Relaxed structures from a DFT study of interstitial H in amorphous In-Ga-Zn oxide (In:Ga:Zn = 1:3:2)

They can include metastable forms and reference structures, such as a clean host or a free molecule. Learned potentials proposed many of the starting structures, and made any amorphous part.

A periodic cell (Ga36HIn12O96Zn24, charge +1), relaxed in r2SCAN:
169
Lattice="12.9295 0 0 0 12.9295 0 0 0 12.9295" pbc="T T T"
Zn 0.931 0.314 0.037
Ga 1.093 7.829 0.013
Ga 4.077 6.585 0.056
O 1.776 11.442 0.14
O 6.8 1.926 0.487
O 2.03 1.952 0.508
Ga 3.845 1.952 0.608
O 0.342 6.303 0.712
O 5.484 7.591 0.672
O 4.679 10.48 0.781
In 8.488 3.34 0.863
O 5.986 5.037 0.927
O 4.256 0.18 0.958
Ga 7.18 6.491 1.186
In 11.281 6.202 1.273
O 3.18 5.651 1.369
Ga 11.019 9.791 1.443
O 1.505 8.751 1.592
O 7.247 12.159 1.731
O 10.344 12.504 1.687
O 0.277 0.612 1.849
Ga 1.341 10.6 1.755
O 8.443 5.055 2.034
Ga 6.882 1.043 2.091
O 4.224 2.97 2.115
Ga 4.619 4.756 2.114
Zn 1.364 5.272 2.072
O 10.782 8.017 2.105
O 9.285 9.991 2.126
O 12.435 10.81 2.088
Ga 1.331 2.056 2.243
O 8.414 1.958 2.545
In 4.98 11.687 2.53
Ga 8.889 11.706 2.511
O 7.394 7.681 2.594
O 0.596 3.629 2.685
Ga 11.893 12.666 2.733
O 2.667 11.412 2.809
O 11.201 5.185 3.088
Ga 9.071 8.324 3.094
Ga 2.171 8.027 3.223
O 5.643 0.711 3.444
Zn 5.631 7.617 3.511
O 3.922 8.416 3.463
O 5.139 5.648 3.592
O 2.29 1.379 3.736
Ga 9.273 4.993 3.665
O 11.229 1.292 3.763
Zn 4.093 2.029 3.831
Zn 11.917 3.411 3.81
O 1.484 6.402 3.762
Ga 1.853 12.528 4.038
Ga 9.4 1.526 4.069
O 9.129 12.435 4.164
O 9.474 6.783 4.276
O 5.449 10.703 4.267
O 1.583 9.367 4.356
O 0.017 12.382 4.355
O 9.873 3.456 4.562
Zn 11.471 6.493 4.552
O 8.926 9.372 4.673
In 3.595 9.933 4.965
Zn 6.989 9.843 5.113
In 5.818 4.631 5.181
O 7.867 4.903 5.233
Zn 6.287 1.172 5.314
O 6.415 7.952 5.328
O 8.128 1.682 5.449
O 5.008 2.755 5.359
Ga 12.132 0.756 5.49
Ga 1.428 5.788 5.524
O 2.783 11.914 5.522
O 12.461 2.654 5.635
Zn 7.997 6.889 5.604
O 12.566 5.301 5.706
Zn 0.381 9.045 5.727
O 11.636 8.046 5.753
Ga 9.452 11.757 5.871
O 2.37 4.345 6.122
Ga 9.986 8.845 6.097
Ga 8.526 3.345 6.153
O 7.736 11.191 6.343
O 10.601 0.218 6.385
O 1.238 7.253 6.746
O 0.612 0.56 6.818
In 1.355 2.576 6.771
Ga 11.644 3.945 6.826
O 3.815 8.925 6.755
O 10.475 10.473 6.752
O 5.18 5.568 6.894
Zn 5.207 7.614 6.872
Ga 1.566 11.899 6.92
O 5.928 0.498 7.114
O 8.979 7.687 7.099
O 0.537 10.412 7.085
Zn 3.967 3.968 7.223
O 9.98 3.056 7.33
O 10.75 5.457 7.482
Zn 4.053 0.486 7.641
O 7.262 3.467 7.593
In 12.253 6.825 7.591
O 3.132 2.216 7.777
Ga 7.016 12.037 7.758
Zn 9.905 1.214 7.871
Zn 2.457 8.26 7.9
O 0.006 3.46 8.177
O 2.814 12.065 8.261
Zn 6.404 5.08 8.441
In 11.841 10.51 8.392
Zn 6.495 1.948 8.526
O 6.278 7.719 8.46
O 8.471 12.871 8.534
Zn 9.491 4.584 8.599
Ga 8.107 7.575 8.695
O 11.962 8.471 8.838
O 6.012 11.122 8.997
O 4.756 4.115 9.143
O 8.099 5.789 9.309
O 3.32 7.067 9.307
O 4.822 0.937 9.518
O 10.594 1.042 9.701
O 12.802 6.048 9.655
Zn 6.3 9.277 9.652
O 2.153 9.449 9.657
Ga 0.411 4.31 9.78
O 0.207 11.661 9.827
Ga 3.647 5.394 9.938
O 8.218 8.901 9.936
O 10.538 10.966 9.931
Ga 2.019 11.988 9.913
In 3.312 2.351 10.003
Ga 9.478 12.438 10.043
O 2.232 4.182 10.078
H 1.313 9.243 10.129
Ga 5.094 12.149 10.181
In 12.585 0.996 10.257
O 7.217 1.866 10.305
O 1.75 0.918 10.399
O 10.046 4.003 10.363
Ga 12.059 7.579 10.475
Ga 3.387 8.395 10.603
Zn 8.852 2.522 10.846
O 12.685 3.073 11.046
O 3.501 11.653 10.983
O 10.406 7.271 11.145
O 4.981 9.138 11.07
In 9.022 5.683 11.362
Zn 11.886 11.01 11.431
O 4.556 5.586 11.515
O 0.213 8.602 11.546
Ga 6.191 1.418 11.731
Ga 11.137 3.544 11.838
In 9.093 8.855 11.824
O 5.949 12.529 11.757
O 8.932 12.628 11.765
O 4.604 2.504 11.895
O 7.758 4.075 11.934
Zn 5.86 4.283 12.028
O 12.154 12.916 12.067
O 2.789 7.672 12.2
O 9.977 2.273 12.588
O 7.393 9.852 12.575
O 10.764 9.921 12.581
O 8.234 7.047 12.716
Zn 7.496 11.735 12.656
Ga 5.709 9.219 12.811
Ga 3.604 11.7 12.835
Zn 10.399 0.371 12.876
O 10.495 4.875 12.898

A periodic cell (Ga36HIn12O96Zn24, charge +1), relaxed in HSE06:
169
Lattice="12.9295 0 0 0 12.9295 0 0 0 12.9295" pbc="T T T"
Ga 1.1 7.801 0.039
Zn 0.917 0.302 0.052
Ga 4.084 6.591 0.076
O 1.774 11.441 0.145
O 2.03 1.936 0.518
O 6.786 1.909 0.479
Ga 3.84 1.942 0.607
O 5.503 7.594 0.657
O 0.368 6.29 0.768
O 4.682 10.48 0.774
O 4.257 0.17 0.945
In 8.431 3.329 0.885
O 6.024 5.034 0.948
Ga 7.2 6.504 1.168
In 11.315 6.182 1.313
O 3.215 5.643 1.388
Ga 11.014 9.774 1.426
O 1.51 8.745 1.606
Ga 1.334 10.588 1.748
O 7.264 12.146 1.717
O 10.343 12.515 1.686
O 0.249 0.626 1.843
O 8.496 5.053 2.007
Ga 6.87 1.011 2.077
O 4.243 2.965 2.098
Ga 4.65 4.746 2.121
Zn 1.4 5.257 2.106
O 10.771 8.005 2.081
O 9.306 9.992 2.147
O 12.428 10.8 2.068
Ga 1.328 2.042 2.246
O 8.385 1.944 2.545
In 4.957 11.666 2.528
Ga 8.898 11.705 2.507
O 7.408 7.666 2.59
O 0.612 3.614 2.698
Ga 11.888 12.664 2.729
O 2.654 11.405 2.797
O 11.209 5.177 3.108
Ga 9.078 8.319 3.092
Ga 2.177 8.028 3.237
O 5.639 0.672 3.427
Zn 5.635 7.589 3.523
O 3.927 8.405 3.474
O 5.167 5.617 3.605
O 2.3 1.351 3.713
Ga 9.276 4.989 3.658
O 11.223 1.287 3.768
Zn 4.103 2.005 3.8
Zn 11.924 3.404 3.817
O 1.517 6.398 3.783
Ga 1.852 12.511 4.036
Ga 9.393 1.522 4.059
O 9.135 12.427 4.162
O 9.48 6.772 4.27
O 5.434 10.693 4.258
O 0.014 12.383 4.338
O 1.593 9.353 4.378
O 9.856 3.446 4.542
Zn 11.456 6.484 4.587
O 8.925 9.352 4.678
In 3.601 9.912 4.977
Zn 6.991 9.851 5.113
In 5.825 4.601 5.195
O 7.864 4.898 5.224
Zn 6.293 1.165 5.308
O 5.026 2.734 5.317
O 6.423 7.955 5.324
O 8.135 1.677 5.446
Ga 12.135 0.757 5.48
Ga 1.423 5.789 5.537
O 2.773 11.883 5.513
O 12.458 2.654 5.645
Zn 8.005 6.89 5.598
O 12.568 5.297 5.707
Zn 0.374 9.06 5.74
O 11.633 8.05 5.773
Ga 9.459 11.76 5.87
Ga 8.53 3.344 6.138
O 2.355 4.345 6.136
Ga 9.982 8.848 6.108
O 7.742 11.204 6.345
O 10.612 0.212 6.382
O 0.638 0.572 6.776
In 1.352 2.58 6.777
Ga 11.656 3.953 6.835
O 1.232 7.242 6.764
O 3.813 8.902 6.754
O 10.466 10.473 6.761
O 5.183 5.554 6.882
Zn 5.223 7.606 6.862
Ga 1.568 11.903 6.914
O 5.929 0.498 7.119
O 8.976 7.687 7.105
O 0.509 10.446 7.081
O 9.981 3.079 7.316
Zn 3.935 4.01 7.258
O 10.778 5.468 7.494
O 7.258 3.466 7.57
In 12.261 6.839 7.61
Zn 4.054 0.506 7.654
O 3.126 2.233 7.785
Ga 7.02 12.041 7.761
Zn 9.923 1.229 7.855
Zn 2.474 8.228 7.914
O 0.019 3.469 8.174
O 2.803 12.081 8.26
Zn 6.405 5.072 8.438
In 11.838 10.511 8.399
Zn 6.529 1.936 8.516
O 6.278 7.712 8.455
O 8.454 12.908 8.54
Zn 9.507 4.607 8.6
Ga 8.104 7.581 8.702
O 12.011 8.485 8.848
O 5.998 11.132 8.986
O 4.743 4.138 9.155
O 8.097 5.794 9.306
O 3.316 7.055 9.342
O 4.806 0.936 9.53
Zn 6.274 9.278 9.632
O 10.631 1.029 9.665
O 12.795 6.04 9.662
O 2.147 9.426 9.663
Ga 0.414 4.309 9.783
O 0.204 11.672 9.832
O 8.191 8.928 9.916
O 10.527 10.986 9.912
Ga 2.009 12.013 9.909
In 3.307 2.353 9.999
Ga 3.64 5.39 9.978
Ga 9.486 12.47 10.029
O 2.23 4.176 10.097
H 1.302 9.226 10.11
Ga 5.077 12.146 10.175
In 12.587 1.004 10.268
O 7.188 1.903 10.318
O 1.74 0.935 10.383
O 10.021 3.998 10.364
Ga 12.05 7.569 10.478
Ga 3.373 8.39 10.625
Zn 8.799 2.575 10.9
O 12.666 3.076 11.033
O 10.344 7.307 11.007
O 3.485 11.661 10.981
O 4.968 9.139 11.07
In 9.037 5.697 11.361
Zn 11.837 11.046 11.43
O 4.549 5.578 11.548
O 0.2 8.539 11.582
Ga 6.162 1.407 11.721
O 5.951 12.523 11.736
Ga 11.13 3.57 11.829
In 9.078 8.859 11.788
O 8.943 12.66 11.75
O 4.591 2.499 11.897
O 7.764 4.101 11.96
O 12.138 0.009 12.066
Zn 5.856 4.279 12.05
O 2.795 7.67 12.224
O 9.968 2.332 12.626
O 7.395 9.858 12.561
O 10.745 9.907 12.567
Zn 7.509 11.741 12.634
O 8.241 7.059 12.694
O 10.584 4.983 12.813
Ga 5.715 9.225 12.8
Ga 3.598 11.692 12.833
Zn 10.387 0.418 12.886

A periodic cell (Ga36HIn12O96Zn24, charge +1), relaxed in r2SCAN:
169
Lattice="12.9295 0 0 0 12.9295 0 0 0 12.9295" pbc="T T T"
Ga 1.05 7.826 0.048
Ga 4.047 6.597 0.051
O 1.788 11.445 0.123
O 6.819 1.902 0.475
O 2.093 2.045 0.534
Ga 3.893 1.959 0.651
O 5.462 7.586 0.706
O 0.367 6.313 0.828
O 4.643 10.405 0.835
In 8.467 3.345 0.87
O 4.243 0.153 0.962
O 6.082 5.01 0.98
Ga 7.228 6.501 1.162
In 11.284 6.167 1.322
O 3.225 5.618 1.38
Ga 11.001 9.776 1.442
O 1.501 8.794 1.607
Ga 1.308 10.664 1.72
O 7.244 12.172 1.73
O 10.33 12.549 1.666
O 0.343 0.557 1.759
O 8.576 5.101 1.987
Ga 6.889 1.061 2.105
O 4.354 2.957 2.147
Ga 4.679 4.758 2.131
Zn 1.417 5.22 2.084
O 10.777 8.008 2.114
O 12.412 10.807 2.091
Ga 1.319 2.037 2.212
O 9.294 10.003 2.173
H 4.117 8.877 2.307
In 5.023 11.73 2.508
Ga 8.9 11.727 2.501
O 8.391 2.006 2.574
O 7.423 7.678 2.58
O 0.592 3.608 2.678
Ga 11.905 12.704 2.664
O 2.654 11.364 2.851
O 11.22 5.183 3.144
Ga 9.089 8.332 3.12
O 3.95 8.382 3.13
Ga 2.075 8.014 3.201
O 5.656 0.692 3.466
Zn 5.724 7.515 3.556
O 11.233 1.335 3.708
O 2.296 1.387 3.705
Ga 9.275 4.997 3.682
O 5.125 5.631 3.653
Zn 4.093 2.023 3.845
Zn 11.914 3.401 3.793
O 1.596 6.365 3.786
Ga 1.84 12.555 4.015
Ga 9.397 1.534 4.082
O 5.414 10.601 4.189
O 9.118 12.459 4.155
O 9.477 6.788 4.298
O 0.008 12.424 4.315
O 1.678 9.286 4.436
O 9.858 3.462 4.592
Zn 11.455 6.495 4.613
O 8.916 9.374 4.703
In 3.572 10.05 4.995
Zn 6.991 9.854 5.135
O 7.846 4.918 5.209
In 5.801 4.579 5.253
O 6.418 7.958 5.325
Zn 6.276 1.169 5.364
O 4.977 2.715 5.392
Ga 12.118 0.788 5.453
O 8.11 1.693 5.454
O 2.755 11.976 5.532
O 12.447 2.684 5.624
Ga 1.465 5.798 5.565
Zn 8.012 6.886 5.637
O 12.601 5.336 5.735
O 11.647 8.076 5.769
Zn 0.425 9.021 5.806
Ga 9.422 11.794 5.878
O 2.395 4.342 6.143
Ga 10 8.877 6.123
Ga 8.511 3.355 6.159
O 10.568 0.28 6.321
O 7.676 11.265 6.315
O 3.817 8.886 6.654
O 0.572 0.609 6.81
In 1.337 2.608 6.788
Ga 11.621 3.959 6.813
O 1.266 7.268 6.771
O 10.44 10.518 6.783
O 5.128 5.588 6.898
Zn 5.203 7.597 6.866
Ga 1.532 11.972 6.937
O 8.969 7.727 7.112
O 0.516 10.473 7.061
O 5.9 0.54 7.182
O 9.955 3.071 7.35
Zn 3.929 3.983 7.331
O 10.72 5.487 7.422
O 7.188 3.53 7.535
In 12.278 6.799 7.617
Zn 4.022 0.518 7.734
Ga 7.014 12.079 7.794
Zn 9.935 1.221 7.879
O 3.066 2.227 7.878
Zn 2.498 8.289 7.921
O 0 3.536 8.154
O 2.754 12.1 8.296
In 11.842 10.494 8.413
Zn 6.39 5.177 8.451
O 6.273 7.686 8.452
O 8.526 12.832 8.521
Zn 6.392 2.075 8.553
Zn 9.501 4.626 8.593
Ga 8.116 7.614 8.718
O 11.983 8.464 8.815
O 5.973 11.137 8.989
O 4.812 4.132 9.163
O 8.107 5.82 9.306
O 3.308 7.02 9.325
O 2.306 9.456 9.528
O 10.707 0.94 9.639
O 4.781 0.964 9.595
Zn 6.219 9.271 9.627
O 12.783 6.051 9.683
Ga 0.409 4.31 9.797
Ga 2.072 11.277 9.814
O 0.248 11.57 9.833
O 8.146 8.984 9.908
Ga 3.66 5.362 9.968
O 10.542 10.894 9.972
Ga 9.532 12.404 10.034
In 3.182 2.262 10.142
O 2.235 4.167 10.095
In 12.67 0.868 10.242
Ga 5.061 12.156 10.19
O 7.198 1.865 10.286
O 10.02 3.98 10.338
Ga 12.057 7.615 10.473
Ga 3.323 8.385 10.593
O 1.73 0.899 10.756
Zn 8.794 2.562 10.878
O 12.68 3.048 11.014
O 10.323 7.334 10.957
O 3.514 11.557 10.985
O 4.97 9.044 11.09
In 9.052 5.702 11.348
Zn 11.932 10.931 11.463
O 4.556 5.571 11.555
Ga 6.174 1.407 11.714
O 0.046 8.608 11.703
O 8.921 12.675 11.727
Ga 11.144 3.536 11.796
In 9.077 8.894 11.765
O 5.924 12.517 11.773
O 4.62 2.518 11.932
O 7.767 4.098 11.938
Zn 5.865 4.278 12.057
O 12.155 12.849 12.068
O 2.738 7.668 12.213
O 9.973 2.304 12.595
O 7.389 9.87 12.599
O 10.682 9.963 12.605
Zn 7.517 11.753 12.632
O 8.225 7.077 12.672
Zn 1.048 0.397 12.781
Zn 10.421 0.377 12.826
O 10.592 4.961 12.792
Ga 5.722 9.197 12.792
Ga 3.613 11.658 12.829

A periodic cell (Ga36HIn12O96Zn24, charge +1), relaxed in HSE06:
169
Lattice="12.9295 0 0 0 12.9295 0 0 0 12.9295" pbc="T T T"
Ga 4.06 6.598 0.071
Ga 1.065 7.793 0.073
O 1.787 11.447 0.129
O 6.807 1.892 0.468
O 2.096 2.029 0.544
Ga 3.892 1.948 0.647
O 5.477 7.593 0.694
O 4.648 10.409 0.831
In 8.43 3.335 0.884
O 0.391 6.297 0.875
O 4.251 0.143 0.952
O 6.086 5.02 0.983
Ga 7.237 6.504 1.15
In 11.314 6.16 1.336
O 3.247 5.616 1.399
Ga 10.999 9.765 1.424
O 1.502 8.785 1.623
O 0.318 0.572 1.748
Ga 1.303 10.652 1.715
O 7.258 12.158 1.722
O 10.331 12.553 1.667
O 8.578 5.082 1.978
Ga 6.883 1.034 2.089
O 4.363 2.952 2.13
Ga 4.696 4.748 2.138
Zn 1.443 5.207 2.12
O 10.767 7.999 2.084
O 12.408 10.798 2.073
Ga 1.318 2.024 2.215
O 9.313 10.005 2.184
H 4.127 8.868 2.317
In 5.005 11.717 2.507
Ga 8.909 11.725 2.498
O 8.377 1.984 2.563
O 7.436 7.664 2.574
O 0.607 3.593 2.696
Ga 11.904 12.701 2.66
O 2.641 11.362 2.839
O 11.218 5.181 3.143
Ga 9.096 8.327 3.111
O 3.961 8.367 3.131
Ga 2.091 8.015 3.214
O 5.656 0.664 3.448
Zn 5.734 7.49 3.557
O 11.229 1.328 3.714
O 2.307 1.361 3.686
Ga 9.275 4.995 3.669
O 5.155 5.603 3.659
Zn 4.103 2.006 3.819
Zn 11.917 3.4 3.797
O 1.623 6.37 3.809
Ga 1.839 12.54 4.016
Ga 9.393 1.532 4.068
O 5.393 10.602 4.191
O 9.123 12.451 4.154
O 9.482 6.78 4.286
O 0.007 12.427 4.3
O 1.701 9.277 4.455
O 9.845 3.457 4.567
Zn 11.444 6.487 4.632
O 8.916 9.356 4.7
In 3.578 10.042 5.026
Zn 6.993 9.86 5.131
O 7.848 4.917 5.205
In 5.813 4.559 5.262
O 6.423 7.963 5.317
Ga 12.12 0.791 5.443
Zn 6.283 1.169 5.359
O 8.118 1.692 5.446
O 4.996 2.706 5.353
O 2.743 11.952 5.53
O 12.444 2.686 5.633
Ga 1.458 5.803 5.579
Zn 8.02 6.892 5.627
O 12.6 5.334 5.733
O 11.647 8.079 5.777
Zn 0.423 9.031 5.81
Ga 9.431 11.793 5.876
Ga 8.517 3.357 6.143
Ga 9.999 8.878 6.124
O 2.377 4.346 6.163
O 10.582 0.269 6.321
O 7.686 11.268 6.319
O 3.818 8.873 6.666
O 0.594 0.618 6.772
In 1.334 2.611 6.795
Ga 11.635 3.966 6.823
O 1.256 7.265 6.787
O 10.438 10.514 6.783
O 5.135 5.581 6.883
Zn 5.219 7.593 6.857
Ga 1.527 11.974 6.937
O 8.971 7.726 7.112
O 0.496 10.49 7.062
O 5.897 0.535 7.182
O 9.956 3.092 7.335
Zn 3.905 4.019 7.356
O 10.75 5.494 7.44
O 7.183 3.523 7.512
In 12.282 6.816 7.633
Zn 4.016 0.529 7.745
Ga 7.015 12.081 7.792
Zn 9.946 1.234 7.859
O 3.059 2.237 7.884
Zn 2.507 8.272 7.941
O 0.008 3.532 8.157
O 2.743 12.1 8.297
Zn 6.391 5.165 8.444
O 6.28 7.695 8.444
In 11.838 10.487 8.418
Zn 6.424 2.055 8.537
O 8.507 12.868 8.524
Zn 9.518 4.643 8.599
Ga 8.116 7.614 8.718
O 12.002 8.469 8.834
O 5.969 11.147 8.986
O 4.798 4.166 9.165
O 8.106 5.822 9.301
O 3.295 7.018 9.359
O 2.308 9.455 9.545
O 10.728 0.941 9.609
O 4.766 0.963 9.602
Zn 6.217 9.274 9.62
O 12.78 6.044 9.682
Ga 0.409 4.309 9.8
Ga 2.062 11.271 9.812
O 0.242 11.574 9.835
O 8.141 8.984 9.903
O 10.53 10.925 9.945
Ga 3.649 5.364 9.998
Ga 9.532 12.438 10.018
In 3.17 2.257 10.137
O 2.232 4.16 10.105
In 12.664 0.88 10.247
Ga 5.048 12.154 10.187
O 7.177 1.901 10.295
O 10 3.986 10.348
Ga 12.046 7.595 10.483
Ga 3.319 8.388 10.614
O 1.71 0.925 10.748
Zn 8.766 2.593 10.915
O 10.292 7.341 10.901
O 12.658 3.061 11.008
O 3.502 11.569 10.986
O 4.967 9.054 11.09
In 9.054 5.71 11.349
Zn 11.876 10.98 11.454
O 4.546 5.566 11.576
Ga 6.154 1.403 11.703
O 0.03 8.53 11.742
O 8.931 12.698 11.716
Ga 11.134 3.563 11.799
In 9.068 8.885 11.751
O 5.932 12.517 11.753
O 4.61 2.51 11.931
O 7.768 4.119 11.962
Zn 5.857 4.274 12.069
O 12.136 12.877 12.061
O 2.752 7.671 12.238
O 9.967 2.348 12.623
O 7.393 9.873 12.582
O 10.671 9.95 12.588
Zn 7.525 11.757 12.613
O 10.644 5.03 12.75
O 8.226 7.079 12.66
Zn 1.037 0.395 12.784
Zn 10.409 0.416 12.839
Ga 5.728 9.204 12.784
Ga 3.606 11.652 12.83

A periodic cell (Ga36HIn12O96Zn24, charge +1), relaxed in r2SCAN:
169
Lattice="12.9295 0 0 0 12.9295 0 0 0 12.9295" pbc="T T T"
Ga 1.092 7.81 0.04
Ga 4.09 6.599 0.056
O 1.795 11.451 0.142
O 2.055 1.967 0.514
O 6.802 1.954 0.505
Ga 3.87 1.967 0.619
O 0.341 6.278 0.709
O 5.487 7.613 0.682
In 8.494 3.348 0.849
O 4.696 10.497 0.795
O 5.976 5.063 0.905
O 4.273 0.197 0.988
Ga 7.185 6.499 1.177
In 11.28 6.204 1.27
O 3.188 5.647 1.356
Ga 11.021 9.798 1.436
O 1.495 8.749 1.609
Ga 1.347 10.605 1.746
O 7.255 12.174 1.742
O 10.351 12.504 1.686
O 0.289 0.604 1.821
O 8.433 5.056 2.028
Zn 1.376 5.242 2.044
Ga 6.894 1.06 2.103
O 4.244 2.978 2.131
Ga 4.628 4.763 2.109
O 10.789 8.023 2.098
O 9.289 9.997 2.124
O 12.441 10.809 2.08
Ga 1.34 2.038 2.244
O 8.433 1.967 2.545
In 5.004 11.704 2.539
Ga 8.898 11.712 2.516
O 7.407 7.69 2.58
O 0.614 3.614 2.7
Ga 11.907 12.67 2.72
O 2.671 11.39 2.831
O 11.191 5.171 3.068
Ga 9.082 8.329 3.087
Ga 2.172 8.01 3.227
O 5.656 0.725 3.458
Zn 5.641 7.622 3.483
O 3.925 8.405 3.466
O 5.16 5.652 3.583
O 2.298 1.361 3.738
Ga 9.275 4.981 3.653
O 1.491 6.372 3.728
O 11.236 1.282 3.762
Zn 4.092 2.032 3.842
Zn 11.932 3.419 3.825
Ga 9.409 1.529 4.074
Ga 1.86 12.514 4.056
O 9.129 12.436 4.172
O 9.483 6.779 4.261
O 5.458 10.703 4.268
O 0.021 12.371 4.346
O 1.593 9.328 4.388
Zn 11.461 6.485 4.543
O 9.879 3.456 4.572
O 8.948 9.375 4.669
In 3.597 9.938 4.947
Zn 7.013 9.858 5.094
In 5.812 4.631 5.183
O 7.865 4.902 5.22
Zn 6.28 1.18 5.331
O 6.457 7.963 5.288
O 8.127 1.683 5.449
O 4.992 2.761 5.38
Ga 12.134 0.733 5.489
Ga 1.401 5.698 5.456
O 2.78 11.895 5.546
O 12.457 2.622 5.645
O 12.541 5.236 5.626
Zn 8.018 6.877 5.59
Zn 0.36 9.065 5.735
O 11.642 8.03 5.763
Ga 9.454 11.755 5.877
O 2.369 4.293 6.094
Ga 9.992 8.841 6.102
Ga 8.511 3.348 6.154
O 10.6 0.216 6.394
O 7.739 11.186 6.35
O 1.234 7.147 6.698
O 3.869 8.921 6.741
O 0.612 0.537 6.822
In 1.349 2.545 6.781
Ga 11.636 3.93 6.805
Zn 5.299 7.631 6.822
O 10.477 10.469 6.754
O 5.152 5.596 6.87
Ga 1.57 11.88 6.957
O 5.903 0.487 7.114
O 8.97 7.687 7.096
O 0.515 10.411 7.092
Zn 3.963 3.944 7.224
O 9.96 3.07 7.339
O 10.766 5.463 7.449
O 7.205 3.475 7.554
In 12.264 6.824 7.6
Zn 4.034 0.463 7.683
Zn 2.638 7.922 7.712
O 3.113 2.201 7.815
Ga 7.008 12.042 7.755
Zn 9.897 1.222 7.87
O 0.002 3.469 8.164
O 2.8 12.038 8.309
Zn 6.386 5.101 8.429
In 11.828 10.507 8.408
Zn 6.471 1.966 8.527
O 6.265 7.71 8.469
O 8.458 12.888 8.529
Zn 9.519 4.616 8.597
Ga 8.101 7.579 8.696
O 11.948 8.465 8.84
O 6.014 11.139 9.013
O 4.733 4.179 9.121
O 8.1 5.788 9.29
O 3.2 7.13 9.377
O 4.843 0.979 9.52
O 10.577 1.061 9.711
O 12.798 6.044 9.652
Zn 6.28 9.284 9.653
Ga 0.404 4.303 9.776
O 0.148 11.694 9.81
Ga 3.617 5.42 9.949
O 8.197 8.907 9.93
O 10.489 10.961 9.927
In 3.262 2.309 10.042
O 2.067 9.714 10.028
Ga 2.011 11.81 9.969
Ga 9.456 12.451 10.04
O 2.226 4.181 10.086
In 12.593 0.968 10.24
Ga 5.133 12.198 10.202
O 7.238 1.899 10.295
O 10.063 4.017 10.354
O 1.745 0.846 10.47
Ga 12.055 7.575 10.475
H 1.247 9.392 10.487
Ga 3.323 8.495 10.65
Zn 8.905 2.495 10.81
O 12.69 3.063 11.037
O 3.558 11.746 11.024
O 10.39 7.276 11.116
O 4.969 9.146 11.076
In 9.019 5.682 11.355
Zn 11.816 11.058 11.433
O 4.562 5.624 11.497
O 0.188 8.575 11.583
Ga 6.223 1.465 11.734
Ga 11.15 3.554 11.832
In 9.086 8.86 11.81
O 5.999 12.578 11.767
O 8.943 12.649 11.772
O 4.611 2.523 11.897
O 7.757 4.083 11.924
Zn 5.862 4.312 12.004
O 12.148 -0.001 12.073
O 2.785 7.68 12.225
O 9.986 2.288 12.583
O 7.395 9.868 12.566
O 10.75 9.923 12.576
O 8.231 7.054 12.702
Zn 7.514 11.749 12.669
Ga 5.712 9.236 12.812
Zn 0.96 0.337 12.922
Zn 10.405 0.394 12.888
O 10.497 4.887 12.885
Ga 3.624 11.725 12.858
